Relaxed surfaces of Er5Ru19P12 (P-62m)

Miller indices refer to the conventional cell with roughly a = 12.5 Å, c = 4.0 Å. A slab's termination, or an adsorbate's site, needn't be the most stable one. Unless it was free, the lattice is the bulk crystal's, which may come from another functional.

A (22-41) slab (20 Er, 48 P and 76 Ru atoms), relaxed in RPBE with the first 67 atoms held:
144
Lattice="14.8754 0 0 -1.0162 14.8406 0 0 0 24.4555" pbc="T T F"
Ru 9.397 7.118 10.336
Ru 6.459 9.862 10.336
Ru 12.292 4.336 10.409
Ru 3.486 12.56 10.409
P 10.932 8.973 10.507
P 8.205 11.519 10.507
Ru 7.257 1.767 10.711
Ru 9.897 2.758 10.726
Ru 4.281 4.584 10.676
Ru 1.267 7.361 10.711
Er 13.859 9.531 10.676
Ru 2.075 10.062 10.726
Er 8.562 14.478 10.676
Ru 4.709 0.538 10.837
Ru 0.215 4.734 10.837
Ru 14.002 2.124 10.98
Er 7.296 4.889 11.003
Er 4.379 7.613 11.003
Ru 1.162 14.115 10.98
Ru 10.924 11.697 11.21
Ru 13.659 12.616 11.209
Ru 11.654 14.489 11.209
Er 2.238 2.397 11.254
P 10.365 5.17 11.306
Ru 12.038 7.061 11.325
P 7.398 7.922 11.323
P 4.45 10.694 11.306
Ru 6.222 12.492 11.325
P 5.258 2.693 11.585
P 2.328 5.429 11.585
Ru 8.99 9.626 11.586
P 0.169 0.181 11.882
P 8.791 1.803 12.574
P 13.933 3.869 12.646
P 1.198 8.894 12.574
P 2.908 14.164 12.646
Ru 11.538 9.41 12.802
Ru 8.6 12.154 12.802
Ru 6.643 0.011 12.875
Ru -0.443 6.628 12.875
P 13.072 11.265 12.974
P 10.346 13.811 12.974
Er 11.719 1.929 13.142
Ru 6.422 6.876 13.142
Er 1.124 11.823 13.142
Ru 9.397 4.059 13.177
Ru 12.038 5.05 13.193
Ru 3.408 9.653 13.177
Ru 4.216 12.354 13.193
Ru 6.849 2.83 13.304
Ru 2.356 7.026 13.304
Ru 4.319 1.566 13.447
Ru 1.267 4.416 13.447
Er 9.437 7.181 13.47
Er 6.519 9.905 13.47
Ru 1.941 0.068 13.676
Ru -0.065 1.941 13.676
Er 4.379 4.689 13.72
Ru 13.064 13.99 13.677
P 12.506 7.462 13.773
Ru 14.178 9.353 13.792
P 9.539 10.214 13.79
P 6.59 12.986 13.773
Ru 8.362 14.784 13.792
P 7.398 4.985 14.052
P 4.468 7.721 14.052
Ru 11.13 11.918 14.052
P 11.814 4.201 7.929
Ru 7.241 4.833 7.927
Ru 4.327 7.554 7.927
P 13.66 9.699 7.854
P 3.384 12.073 7.929
P 8.743 14.29 7.854
Ru 2.039 2.184 8.018
P 8.813 6.695 8.092
P 6.078 9.25 8.092
Ru 10.24 1.894 8.207
Ru 1.19 10.346 8.207
Ru 7.734 0.476 8.338
Ru 13.966 5.106 8.326
Er 11.723 7.243 8.343
Ru -0.053 7.749 8.338
Er 6.426 12.19 8.343
Ru 4.14 14.283 8.326
Ru 13.027 2.363 8.423
Ru 1.468 13.158 8.423
Ru 13.859 11.946 8.5
Ru 10.971 14.643 8.5
Er 5.132 2.636 8.695
Er 2.279 5.3 8.695
P 8.189 2.875 8.795
P 5.267 5.64 8.811
P 2.309 8.366 8.795
Ru 8.862 9.489 8.772
Ru 11.512 10.306 8.776
Ru 9.496 12.189 8.776
Er 0.157 0.168 8.891
Ru 9.841 4.751 8.87
Ru 4.068 10.143 8.87
P 3.119 0.483 9.067
P 0.269 3.145 9.067
Ru 6.87 7.356 9.115
P 11.861 12.701 9.388
P 13.927 6.596 10.129
P 5.629 14.345 10.129
P 11.8 1.559 10.157
P 0.75 11.879 10.157
P 2.291 2.453 14.283
P 10.953 4.093 15.035
P 3.336 11.207 15.035
P 6.176 1.612 15.216
Ru 8.779 2.337 15.229
P 1.186 6.272 15.216
Ru 1.732 8.919 15.229
Ru 13.64 11.715 15.289
Ru 10.756 14.409 15.289
P 13.528 1.269 15.472
Er 13.909 4.18 15.528
P 0.342 13.583 15.472
Er 3.22 14.162 15.528
Ru 11.658 6.362 15.634
Ru 14.091 7.427 15.635
Ru 5.551 12.065 15.634
Ru 6.447 14.566 15.635
Ru 8.994 5.103 15.756
Ru 8.636 9.248 15.763
Ru 4.477 9.321 15.756
Er 11.585 9.463 15.814
Er 8.65 12.205 15.814
Ru 6.506 3.861 15.868
Ru 3.408 6.754 15.868
Ru 1.352 1.448 16.045
Ru 4.052 2.387 15.959
Ru 2.105 4.206 15.959
Er 6.509 6.97 16.017
P 9.752 0.465 16.067
Ru 11.513 2.187 16.149
P -0.202 9.761 16.067
Ru 1.395 11.635 16.149
P 11.67 12.497 16.321
P 9.635 7.254 16.351
P 6.579 10.108 16.351
P 4.428 4.742 16.549
Ru 13.296 14.238 16.468

A (22-41) slab (20 Er, 48 P and 76 Ru atoms), relaxed in RPBE with the first 72 atoms held:
144
Lattice="14.8754 0 0 -1.0162 14.8406 0 0 0 24.4555" pbc="T T F"
P 13.66 9.699 6.604
P 8.743 14.29 6.604
P 11.814 4.201 6.679
Ru 7.241 4.833 6.677
Ru 4.327 7.554 6.677
P 3.384 12.073 6.679
Ru 2.039 2.184 6.768
P 8.813 6.695 6.842
P 6.078 9.25 6.842
Ru 10.24 1.894 6.957
Ru 1.19 10.346 6.957
Ru 7.734 0.476 7.088
Ru 13.966 5.106 7.076
Er 11.723 7.243 7.093
Ru -0.053 7.749 7.088
Er 6.426 12.19 7.093
Ru 4.14 14.283 7.076
Ru 13.027 2.363 7.173
Ru 13.859 11.946 7.25
Ru 1.468 13.158 7.173
Ru 10.971 14.643 7.25
Er 5.132 2.636 7.445
Er 2.279 5.3 7.445
P 8.189 2.875 7.545
P 2.309 8.366 7.545
Ru 8.862 9.489 7.522
Ru 11.512 10.306 7.526
Ru 9.496 12.189 7.526
Er 0.157 0.168 7.641
Ru 9.841 4.751 7.62
P 5.267 5.64 7.561
Ru 4.068 10.143 7.62
P 3.119 0.483 7.817
P 0.269 3.145 7.817
Ru 6.87 7.356 7.865
P 11.861 12.701 8.138
P 11.8 1.559 8.907
P 13.927 6.596 8.879
P 0.75 11.879 8.907
P 5.629 14.345 8.879
Ru 9.397 7.118 9.086
Ru 6.459 9.862 9.086
Ru 12.292 4.336 9.159
Ru 3.486 12.56 9.159
P 10.932 8.973 9.257
P 8.205 11.519 9.257
Ru 4.281 4.584 9.426
Er 13.859 9.531 9.426
Er 8.562 14.478 9.426
Ru 7.257 1.767 9.461
Ru 9.897 2.758 9.476
Ru 1.267 7.361 9.461
Ru 2.075 10.062 9.476
Ru 4.709 0.538 9.587
Ru 0.215 4.734 9.587
Ru 14.002 2.124 9.73
Ru 1.162 14.115 9.73
Er 7.296 4.889 9.753
Er 4.379 7.613 9.753
Er 2.238 2.397 10.004
Ru 10.924 11.697 9.96
Ru 13.659 12.616 9.959
Ru 11.654 14.489 9.959
P 10.365 5.17 10.056
Ru 12.038 7.061 10.075
P 7.398 7.922 10.073
P 4.45 10.694 10.056
Ru 6.222 12.492 10.075
P 5.258 2.693 10.335
P 2.328 5.429 10.335
Ru 8.99 9.626 10.336
P 0.169 0.181 10.632
P 8.797 1.831 11.328
P 1.225 8.901 11.328
P 13.917 3.851 11.385
P 2.891 14.148 11.385
Ru 6.664 0.012 11.619
Ru -0.444 6.649 11.619
Ru 11.492 9.395 11.57
Ru 8.588 12.107 11.57
P 13.038 11.281 11.716
P 10.364 13.778 11.716
Er 11.704 1.911 11.908
Ru 9.416 4.081 11.942
Ru 6.392 6.845 11.872
Ru 3.428 9.673 11.942
Er 1.107 11.807 11.908
Ru 12.053 5.049 11.975
Ru 4.214 12.37 11.975
Ru 6.83 2.83 12.064
Ru 2.357 7.007 12.064
Ru 4.35 1.533 12.205
Ru 1.232 4.444 12.205
Er 9.403 7.167 12.251
Er 6.508 9.871 12.251
Ru 1.929 0.051 12.42
Ru -0.081 1.928 12.42
Ru 13.052 13.976 12.448
Er 4.387 4.697 12.49
P 12.483 7.468 12.501
Ru 14.145 9.342 12.466
P 6.598 12.964 12.501
Ru 8.354 14.75 12.466
P 9.457 10.127 12.598
P 7.412 5.007 12.828
P 4.489 7.737 12.828
Ru 11.093 11.878 12.82
P 2.282 2.444 13.018
P 10.962 4.083 13.803
P 3.325 11.215 13.803
Ru 8.785 2.312 13.948
Ru 1.707 8.922 13.948
P 6.177 1.607 13.971
P 1.182 6.272 13.971
Ru 13.619 11.697 14.032
Ru 10.74 14.386 14.032
P 13.524 1.25 14.224
P 0.324 13.578 14.224
Er 13.907 4.16 14.282
Er 3.2 14.159 14.282
Ru 11.664 6.364 14.395
Ru 14.076 7.429 14.355
Ru 5.552 12.072 14.395
Ru 6.45 14.55 14.355
Ru 8.999 5.084 14.53
Ru 4.457 9.325 14.53
Ru 6.506 3.858 14.625
Ru 3.405 6.754 14.625
Ru 8.609 9.219 14.584
Er 11.577 9.438 14.562
Er 8.626 12.195 14.562
Ru 4.045 2.385 14.696
Ru 2.103 4.199 14.696
P 9.741 0.435 14.77
Ru 1.344 1.439 14.786
Er 6.507 6.968 14.784
P -0.232 9.748 14.77
Ru 11.504 2.161 14.899
Ru 1.37 11.625 14.899
P 9.637 7.231 15.136
P 6.556 10.109 15.136
P 11.651 12.476 15.07
Ru 13.276 14.217 15.225
P 4.425 4.738 15.31

A (22-41) slab with H added as an adsorbate (20 Er, 1 H, 48 P and 76 Ru atoms), relaxed in RPBE with the first 72 atoms held:
145
Lattice="14.8754 0 0 -1.0162 14.8406 0 0 0 24.4555" pbc="T T F"
P 4.428 4.742 6.656
Ru 13.296 14.238 6.738
P 9.635 7.254 6.854
P 6.579 10.108 6.854
P 11.67 12.497 6.884
P 9.752 0.465 7.138
Ru 11.513 2.187 7.057
P -0.202 9.761 7.138
Ru 1.395 11.635 7.057
Ru 1.352 1.448 7.16
Ru 4.052 2.387 7.247
Ru 2.105 4.206 7.247
Er 6.509 6.97 7.188
Ru 6.506 3.861 7.337
Ru 3.408 6.754 7.337
Ru 8.994 5.103 7.449
Ru 8.636 9.248 7.443
Ru 4.477 9.321 7.449
Er 11.585 9.463 7.392
Er 8.65 12.205 7.392
Ru 11.658 6.362 7.572
Ru 14.091 7.427 7.57
Ru 5.551 12.065 7.572
Ru 6.447 14.566 7.57
P 13.528 1.269 7.733
Er 13.909 4.18 7.677
P 0.342 13.583 7.733
Er 3.22 14.162 7.677
Ru 13.64 11.715 7.916
Ru 10.756 14.409 7.916
P 6.176 1.612 7.99
Ru 8.779 2.337 7.976
P 1.186 6.272 7.99
Ru 1.732 8.919 7.976
P 10.953 4.093 8.17
P 3.336 11.207 8.17
P 2.291 2.453 8.922
P 7.398 4.985 9.153
P 4.468 7.721 9.153
Ru 11.13 11.918 9.153
P 12.506 7.462 9.433
Ru 14.178 9.353 9.414
P 9.539 10.214 9.416
P 6.59 12.986 9.433
Ru 8.362 14.784 9.414
Ru 1.941 0.068 9.529
Ru -0.065 1.941 9.529
Er 4.379 4.689 9.485
Ru 13.064 13.99 9.529
Er 9.437 7.181 9.735
Er 6.519 9.905 9.735
Ru 4.319 1.566 9.758
Ru 1.267 4.416 9.758
Ru 6.849 2.83 9.901
Ru 2.356 7.026 9.901
Ru 9.397 4.059 10.028
Ru 12.038 5.05 10.013
Ru 3.408 9.653 10.028
Ru 4.216 12.354 10.013
Er 11.719 1.929 10.063
Ru 6.422 6.876 10.063
Er 1.124 11.823 10.063
P 13.072 11.265 10.231
P 10.346 13.811 10.231
Ru 6.643 0.011 10.33
Ru -0.443 6.628 10.33
Ru 11.538 9.41 10.403
Ru 8.6 12.154 10.403
P 8.791 1.803 10.632
P 13.933 3.869 10.559
P 1.198 8.894 10.632
P 2.908 14.164 10.559
P 0.182 0.19 11.332
P 5.26 2.714 11.628
P 2.345 5.432 11.625
Ru 9.009 9.653 11.657
P 10.371 5.147 11.909
Ru 12.047 7.066 11.903
P 7.388 7.934 11.888
P 4.454 10.692 11.923
Ru 6.222 12.502 11.898
Er 2.272 2.435 12.027
Ru 10.927 11.704 11.984
Ru 13.675 12.625 12.001
Ru 11.665 14.503 11.985
Ru 14.051 2.14 12.212
Ru 1.174 14.168 12.226
Er 7.339 4.861 12.276
Er 4.351 7.66 12.273
Ru 4.726 0.543 12.367
Ru 0.217 4.749 12.37
Ru 2.051 10.077 12.438
Ru 7.277 1.751 12.491
Ru 9.912 2.748 12.45
Ru 4.353 4.664 12.511
Ru 1.251 7.379 12.49
Er 13.864 9.58 12.523
Er 8.619 14.482 12.536
P 10.94 8.966 12.705
P 8.2 11.547 12.697
Ru 12.32 4.304 12.842
Ru 9.404 7.114 12.827
Ru 3.45 12.578 12.831
Ru 6.499 9.894 12.914
P 11.835 1.578 13.048
P 13.936 6.613 13.092
P 0.764 11.918 13.079
P 5.65 14.356 13.086
P 11.851 12.709 13.793
P 3.144 0.524 14.145
Ru 6.893 7.378 14.113
P 0.289 3.167 14.15
Er 0.185 0.211 14.301
Ru 9.862 4.75 14.334
Ru 4.031 10.154 14.324
P 8.21 2.868 14.416
P 5.304 5.656 14.419
P 2.279 8.391 14.422
Ru 9.059 9.387 14.431
Ru 11.586 10.329 14.414
Ru 9.508 12.174 14.434
Er 5.157 2.669 14.509
Er 2.301 5.311 14.501
Ru 11.007 14.631 14.716
Ru 13.055 2.366 14.788
Ru 13.805 12.04 14.803
Ru 1.494 13.207 14.817
Ru 7.758 0.478 14.877
Ru 13.982 5.117 14.892
Er 11.729 7.241 14.868
Ru -0.044 7.761 14.884
Er 6.432 12.211 14.871
Ru 4.152 14.309 14.878
Ru 10.271 1.873 14.973
Ru 1.152 10.388 14.966
P 8.851 6.719 15.092
P 6 9.243 15.124
Ru 2.078 2.233 15.195
P 11.836 4.208 15.288
Ru 7.279 4.84 15.294
Ru 4.308 7.555 15.279
P 13.69 9.722 15.342
P 3.413 12.106 15.273
P 8.77 14.281 15.356
H -0.1 13.227 15.732

A (22-41) slab with H added as an adsorbate (20 Er, 1 H, 48 P and 76 Ru atoms), relaxed in RPBE with the first 72 atoms held:
145
Lattice="14.8754 0 0 -1.0162 14.8406 0 0 0 24.4555" pbc="T T F"
P 4.428 4.742 6.656
Ru 13.296 14.238 6.738
P 9.635 7.254 6.854
P 6.579 10.108 6.854
P 11.67 12.497 6.884
P 9.752 0.465 7.138
Ru 11.513 2.187 7.057
P -0.202 9.761 7.138
Ru 1.395 11.635 7.057
Ru 1.352 1.448 7.16
Ru 4.052 2.387 7.247
Ru 2.105 4.206 7.247
Er 6.509 6.97 7.188
Ru 6.506 3.861 7.337
Ru 3.408 6.754 7.337
Ru 8.994 5.103 7.449
Ru 8.636 9.248 7.443
Ru 4.477 9.321 7.449
Er 11.585 9.463 7.392
Er 8.65 12.205 7.392
Ru 11.658 6.362 7.572
Ru 14.091 7.427 7.57
Ru 5.551 12.065 7.572
Ru 6.447 14.566 7.57
P 13.528 1.269 7.733
Er 13.909 4.18 7.677
P 0.342 13.583 7.733
Er 3.22 14.162 7.677
Ru 13.64 11.715 7.916
Ru 10.756 14.409 7.916
P 6.176 1.612 7.99
Ru 8.779 2.337 7.976
P 1.186 6.272 7.99
Ru 1.732 8.919 7.976
P 10.953 4.093 8.17
P 3.336 11.207 8.17
P 2.291 2.453 8.922
P 7.398 4.985 9.153
P 4.468 7.721 9.153
Ru 11.13 11.918 9.153
P 12.506 7.462 9.433
Ru 14.178 9.353 9.414
P 9.539 10.214 9.416
P 6.59 12.986 9.433
Ru 8.362 14.784 9.414
Ru 1.941 0.068 9.529
Ru -0.065 1.941 9.529
Er 4.379 4.689 9.485
Ru 13.064 13.99 9.529
Er 9.437 7.181 9.735
Er 6.519 9.905 9.735
Ru 4.319 1.566 9.758
Ru 1.267 4.416 9.758
Ru 6.849 2.83 9.901
Ru 2.356 7.026 9.901
Ru 9.397 4.059 10.028
Ru 12.038 5.05 10.013
Ru 3.408 9.653 10.028
Ru 4.216 12.354 10.013
Er 11.719 1.929 10.063
Ru 6.422 6.876 10.063
Er 1.124 11.823 10.063
P 13.072 11.265 10.231
P 10.346 13.811 10.231
Ru 6.643 0.011 10.33
Ru -0.443 6.628 10.33
Ru 11.538 9.41 10.403
Ru 8.6 12.154 10.403
P 8.791 1.803 10.632
P 13.933 3.869 10.559
P 1.198 8.894 10.632
P 2.908 14.164 10.559
P 0.177 0.192 11.331
P 5.264 2.7 11.636
P 2.348 5.429 11.628
Ru 9.021 9.664 11.673
P 10.367 5.166 11.914
Ru 12.05 7.06 11.899
P 7.408 7.935 11.868
P 4.449 10.692 11.914
Ru 6.217 12.524 11.92
Er 2.272 2.431 12.034
Ru 10.935 11.708 11.997
Ru 13.671 12.625 11.98
Ru 11.659 14.502 11.982
Ru 14.051 2.136 12.215
Ru 1.169 14.162 12.209
Er 7.337 4.861 12.262
Er 4.346 7.649 12.261
Ru 4.726 0.531 12.379
Ru 9.917 2.749 12.441
Ru 0.216 4.747 12.372
Ru 7.278 1.748 12.5
Ru 4.352 4.649 12.515
Ru 1.251 7.372 12.495
Er 13.86 9.577 12.535
Ru 2.056 10.068 12.451
Er 8.609 14.486 12.523
P 10.956 8.961 12.698
P 8.181 11.549 12.7
Ru 12.317 4.305 12.84
Ru 3.441 12.568 12.825
Ru 9.414 7.144 12.86
Ru 6.484 9.882 12.863
P 11.838 1.578 13.029
P 0.759 11.904 13.029
P 13.932 6.608 13.098
P 5.643 14.368 13.156
P 11.875 12.697 13.818
P 3.111 0.502 14.136
Ru 6.876 7.362 14.072
P 0.283 3.156 14.153
Er 0.159 0.17 14.31
Ru 9.846 4.76 14.327
Ru 4.072 10.141 14.324
P 8.187 2.896 14.421
P 5.28 5.639 14.429
P 2.313 8.365 14.415
Ru 11.504 10.302 14.436
Ru 9.496 12.17 14.432
Er 5.163 2.625 14.535
Er 2.303 5.306 14.508
Ru 8.845 9.462 14.478
Ru 13.869 11.939 14.698
Ru 10.983 14.636 14.693
Ru 13.047 2.36 14.787
Ru 1.459 13.173 14.77
Ru 10.242 1.882 14.939
Ru 13.978 5.109 14.895
Er 11.73 7.256 14.875
Ru -0.046 7.77 14.877
Er 6.41 12.197 14.885
Ru 4.089 14.289 14.923
Ru 7.783 0.504 14.953
Ru 1.214 10.356 14.99
P 8.827 6.724 15.104
P 6.098 9.259 15.1
Ru 2.058 2.203 15.197
P 11.823 4.199 15.268
Ru 7.263 4.856 15.294
Ru 4.34 7.565 15.284
P 3.363 12.061 15.282
P 8.768 14.268 15.343
P 13.656 9.707 15.359
H 6.17 0.565 15.845

A (22-41) slab with H added as an adsorbate (20 Er, 1 H, 48 P and 76 Ru atoms), relaxed in RPBE with the first 72 atoms held:
145
Lattice="14.8754 0 0 -1.0162 14.8406 0 0 0 24.4555" pbc="T T F"
P 4.428 4.742 6.656
Ru 13.296 14.238 6.738
P 9.635 7.254 6.854
P 6.579 10.108 6.854
P 11.67 12.497 6.884
P 9.752 0.465 7.138
Ru 11.513 2.187 7.057
P -0.202 9.761 7.138
Ru 1.395 11.635 7.057
Ru 1.352 1.448 7.16
Ru 4.052 2.387 7.247
Ru 2.105 4.206 7.247
Er 6.509 6.97 7.188
Ru 6.506 3.861 7.337
Ru 3.408 6.754 7.337
Ru 8.994 5.103 7.449
Ru 8.636 9.248 7.443
Ru 4.477 9.321 7.449
Er 11.585 9.463 7.392
Er 8.65 12.205 7.392
Ru 11.658 6.362 7.572
Ru 14.091 7.427 7.57
Ru 5.551 12.065 7.572
Ru 6.447 14.566 7.57
P 13.528 1.269 7.733
Er 13.909 4.18 7.677
P 0.342 13.583 7.733
Er 3.22 14.162 7.677
Ru 13.64 11.715 7.916
Ru 10.756 14.409 7.916
P 6.176 1.612 7.99
Ru 8.779 2.337 7.976
P 1.186 6.272 7.99
Ru 1.732 8.919 7.976
P 10.953 4.093 8.17
P 3.336 11.207 8.17
P 2.291 2.453 8.922
P 7.398 4.985 9.153
P 4.468 7.721 9.153
Ru 11.13 11.918 9.153
P 12.506 7.462 9.433
Ru 14.178 9.353 9.414
P 9.539 10.214 9.416
P 6.59 12.986 9.433
Ru 8.362 14.784 9.414
Ru 1.941 0.068 9.529
Ru -0.065 1.941 9.529
Er 4.379 4.689 9.485
Ru 13.064 13.99 9.529
Er 9.437 7.181 9.735
Er 6.519 9.905 9.735
Ru 4.319 1.566 9.758
Ru 1.267 4.416 9.758
Ru 6.849 2.83 9.901
Ru 2.356 7.026 9.901
Ru 9.397 4.059 10.028
Ru 12.038 5.05 10.013
Ru 3.408 9.653 10.028
Ru 4.216 12.354 10.013
Er 11.719 1.929 10.063
Ru 6.422 6.876 10.063
Er 1.124 11.823 10.063
P 13.072 11.265 10.231
P 10.346 13.811 10.231
Ru 6.643 0.011 10.33
Ru -0.443 6.628 10.33
Ru 11.538 9.41 10.403
Ru 8.6 12.154 10.403
P 8.791 1.803 10.632
P 13.933 3.869 10.559
P 1.198 8.894 10.632
P 2.908 14.164 10.559
P 0.178 0.19 11.33
P 5.255 2.71 11.628
P 2.345 5.428 11.628
Ru 9.027 9.666 11.682
P 10.369 5.163 11.913
Ru 12.052 7.066 11.906
P 7.414 7.939 11.854
P 4.443 10.697 11.913
Ru 6.226 12.506 11.906
Er 2.271 2.432 12.032
Ru 10.931 11.705 12.011
Ru 13.674 12.625 11.978
Ru 11.661 14.504 11.978
Ru 14.049 2.136 12.214
Ru 1.172 14.162 12.214
Er 7.345 4.857 12.259
Er 4.344 7.659 12.259
Ru 4.72 0.539 12.372
Ru 0.215 4.745 12.372
Ru 7.27 1.755 12.491
Ru 9.907 2.751 12.451
Ru 4.35 4.659 12.51
Ru 1.254 7.373 12.491
Er 13.872 9.574 12.522
Ru 2.068 10.072 12.451
Er 8.604 14.494 12.522
P 10.965 8.979 12.724
P 8.209 11.552 12.724
Ru 12.315 4.302 12.842
Ru 9.42 7.148 12.848
Ru 6.487 9.886 12.848
Ru 3.451 12.58 12.842
P 11.831 1.587 13.032
P 0.775 11.912 13.032
P 13.938 6.609 13.096
P 5.641 14.357 13.096
P 11.858 12.698 13.831
Ru 6.861 7.347 14.04
P 3.125 0.498 14.149
P 0.284 3.152 14.149
Er 0.159 0.17 14.304
Ru 9.847 4.772 14.331
Ru 4.088 10.15 14.331
P 8.197 2.884 14.413
P 5.262 5.635 14.434
P 2.317 8.375 14.413
Er 5.137 2.653 14.514
Er 2.296 5.306 14.514
Ru 8.75 9.369 14.494
Ru 11.553 10.289 14.495
Ru 9.476 12.229 14.495
Ru 13.87 11.951 14.673
Ru 10.976 14.654 14.673
Ru 13.046 2.363 14.789
Ru 1.467 13.177 14.789
Ru 7.733 0.508 14.884
Ru 13.985 5.108 14.895
Er 11.743 7.251 14.876
Ru -0.022 7.749 14.884
Er 6.432 12.211 14.876
Ru 4.141 14.301 14.895
Ru 10.254 1.909 14.986
Ru 1.204 10.36 14.986
P 8.817 6.743 15.09
P 6.125 9.257 15.09
Ru 2.06 2.206 15.202
P 11.822 4.202 15.278
Ru 7.261 4.853 15.281
Ru 4.346 7.576 15.281
P 13.697 9.702 15.342
H 9.819 10.514 15.325
P 3.384 12.081 15.278
P 8.744 14.328 15.342

A (22-41) slab (20 Er, 48 P and 76 Ru atoms), relaxed in RPBE with the first 72 atoms held:
144
Lattice="14.8754 0 0 -1.0162 14.8406 0 0 0 24.4555" pbc="T T F"
P 4.428 4.742 6.656
Ru 13.296 14.238 6.738
P 9.635 7.254 6.854
P 6.579 10.108 6.854
P 11.67 12.497 6.884
P 9.752 0.465 7.138
Ru 11.513 2.187 7.057
P -0.202 9.761 7.138
Ru 1.395 11.635 7.057
Ru 1.352 1.448 7.16
Ru 4.052 2.387 7.247
Ru 2.105 4.206 7.247
Er 6.509 6.97 7.188
Ru 6.506 3.861 7.337
Ru 3.408 6.754 7.337
Ru 8.994 5.103 7.449
Ru 8.636 9.248 7.443
Ru 4.477 9.321 7.449
Er 11.585 9.463 7.392
Er 8.65 12.205 7.392
Ru 11.658 6.362 7.572
Ru 14.091 7.427 7.57
Ru 5.551 12.065 7.572
Ru 6.447 14.566 7.57
P 13.528 1.269 7.733
Er 13.909 4.18 7.677
P 0.342 13.583 7.733
Er 3.22 14.162 7.677
Ru 13.64 11.715 7.916
Ru 10.756 14.409 7.916
P 6.176 1.612 7.99
Ru 8.779 2.337 7.976
P 1.186 6.272 7.99
Ru 1.732 8.919 7.976
P 10.953 4.093 8.17
P 3.336 11.207 8.17
P 2.291 2.453 8.922
P 7.398 4.985 9.153
P 4.468 7.721 9.153
Ru 11.13 11.918 9.153
P 12.506 7.462 9.433
Ru 14.178 9.353 9.414
P 9.539 10.214 9.416
P 6.59 12.986 9.433
Ru 8.362 14.784 9.414
Ru 1.941 0.068 9.529
Ru -0.065 1.941 9.529
Er 4.379 4.689 9.485
Ru 13.064 13.99 9.529
Er 9.437 7.181 9.735
Er 6.519 9.905 9.735
Ru 4.319 1.566 9.758
Ru 1.267 4.416 9.758
Ru 6.849 2.83 9.901
Ru 2.356 7.026 9.901
Ru 9.397 4.059 10.028
Ru 12.038 5.05 10.013
Ru 3.408 9.653 10.028
Ru 4.216 12.354 10.013
Er 11.719 1.929 10.063
Ru 6.422 6.876 10.063
Er 1.124 11.823 10.063
P 13.072 11.265 10.231
P 10.346 13.811 10.231
Ru 6.643 0.011 10.33
Ru -0.443 6.628 10.33
Ru 11.538 9.41 10.403
Ru 8.6 12.154 10.403
P 8.791 1.803 10.632
P 13.933 3.869 10.559
P 1.198 8.894 10.632
P 2.908 14.164 10.559
P 0.179 0.192 11.331
P 5.259 2.71 11.629
P 2.346 5.431 11.628
Ru 9.019 9.658 11.668
P 10.367 5.161 11.916
Ru 12.05 7.061 11.901
P 7.405 7.93 11.877
P 4.444 10.693 11.918
Ru 6.22 12.503 11.9
Er 2.271 2.431 12.03
Ru 10.933 11.706 11.995
Ru 13.673 12.625 11.985
Ru 11.66 14.504 11.984
Ru 14.051 2.136 12.216
Ru 1.172 14.165 12.215
Er 7.345 4.855 12.272
Er 4.342 7.66 12.273
Ru 4.723 0.539 12.373
Ru 9.91 2.746 12.449
Ru 0.216 4.748 12.372
Ru 2.059 10.074 12.447
Ru 7.275 1.75 12.493
Ru 4.355 4.663 12.511
Ru 1.25 7.376 12.493
Er 13.862 9.58 12.533
Er 8.61 14.484 12.532
P 10.953 8.963 12.702
P 8.193 11.542 12.699
Ru 12.315 4.301 12.841
Ru 3.45 12.579 12.84
Ru 9.415 7.139 12.86
Ru 6.485 9.881 12.868
P 11.831 1.578 13.043
P 0.765 11.912 13.042
P 13.934 6.609 13.097
P 5.643 14.351 13.097
P 11.868 12.704 13.81
Ru 6.884 7.369 14.089
P 3.137 0.504 14.151
P 0.288 3.161 14.15
Er 0.177 0.188 14.311
Ru 9.854 4.752 14.333
Ru 4.065 10.151 14.331
P 8.203 2.87 14.419
P 5.287 5.657 14.424
P 2.304 8.377 14.421
Ru 11.516 10.309 14.433
Ru 9.499 12.184 14.432
Er 5.149 2.66 14.51
Er 2.303 5.316 14.508
Ru 8.877 9.47 14.46
Ru 13.857 11.973 14.71
Ru 10.996 14.639 14.704
Ru 13.053 2.359 14.79
Ru 1.464 13.184 14.787
Ru 7.755 0.481 14.878
Ru 13.983 5.11 14.894
Er 11.732 7.246 14.875
Ru -0.047 7.768 14.877
Er 6.43 12.198 14.875
Ru 4.144 14.297 14.894
Ru 10.264 1.887 14.978
Ru 1.183 10.37 14.976
P 8.832 6.709 15.103
P 6.081 9.263 15.107
Ru 2.068 2.214 15.197
P 11.829 4.197 15.282
Ru 7.266 4.842 15.289
Ru 4.335 7.574 15.289
P 3.378 12.085 15.281
P 13.663 9.719 15.352
P 8.763 14.288 15.351
